Relaxed crystal structures

Cs4Al2O5 (P-3m1), relaxed in r2SCAN:
{"group": "P-3m1", "cell": {"a": 5.705, "c": 8.216}, "sites": [["Cs", "2c", 0, 0, 0.2049], ["Cs", "2d", "1/3", "2/3", 0.641], ["Al", "2d", "1/3", "2/3", 0.0787], ["O", "2d", "1/3", "2/3", 0.2932], ["O", "3e", 0.5, 0, 0]]}

Cs6Al4O9 (R-3m), relaxed in r2SCAN:
{"group": "R-3m", "cell": {"a": 5.727, "c": 38.793}, "sites": [["Cs", "6c", 0, 0, 0.1374], ["Cs", "6c", 0, 0, 0.3449], ["Cs", "6c", 0, 0, 0.4339], ["Al", "6c", 0, 0, 0.0456], ["Al", "6c", 0, 0, 0.2557], ["O", "3a", 0, 0, 0], ["O", "6c", 0, 0, 0.2105], ["O", "18h", 0.8328, 0.1672, 0.0606]]}

Cs4Sb2O5 (Amm2), relaxed in r2SCAN:
{"group": "Amm2", "cell": {"a": 8.132, "b": 7.172, "c": 10.655}, "sites": [["Cs", "2a", 0, 0, 0], ["Cs", "2a", 0, 0, 0.3711], ["Cs", "2b", 0.5, 0, 0.3715], ["Cs", "2b", 0.5, 0, 0.999], ["Sb", "4c", 0.2414, 0, 0.7083], ["O", "2a", 0, 0, 0.6644], ["O", "8f", 0.2518, 0.2008, 0.8267]]}

Cs4Sb2O5 (Cm), relaxed in r2SCAN:
{"group": "Cm", "cell": {"a": 10.709, "b": 6.961, "c": 8.187, "beta": 99.5}, "sites": [["Cs", "2a", 0.5, 0, 0.5], ["Cs", "2a", 0.4928, 0, -0.0089], ["Cs", "2a", 0.1582, 0, 0.6425], ["Cs", "2a", 0.8244, 0, 0.3408], ["Sb", "2a", 0.1447, 0, 0.1726], ["Sb", "2a", 0.8553, 0, 0.8284], ["O", "2a", 0.0351, 0, 0.9497], ["O", "4b", 0.0755, 0.213, 0.2757], ["O", "4b", 0.8739, 0.2121, 0.6857]]}

Cs6Al4O9 (R-3m), relaxed in PBE:
{"group": "R-3m", "cell": {"a": 5.787, "c": 39.172}, "sites": [["Cs", "6c", 0, 0, 0.1376], ["Cs", "6c", 0, 0, 0.3441], ["Cs", "6c", 0, 0, 0.4332], ["Al", "6c", 0, 0, 0.0456], ["Al", "6c", 0, 0, 0.2556], ["O", "3a", 0, 0, 0], ["O", "6c", 0, 0, 0.2104], ["O", "18h", 0.8327, 0.1673, 0.0606]]}
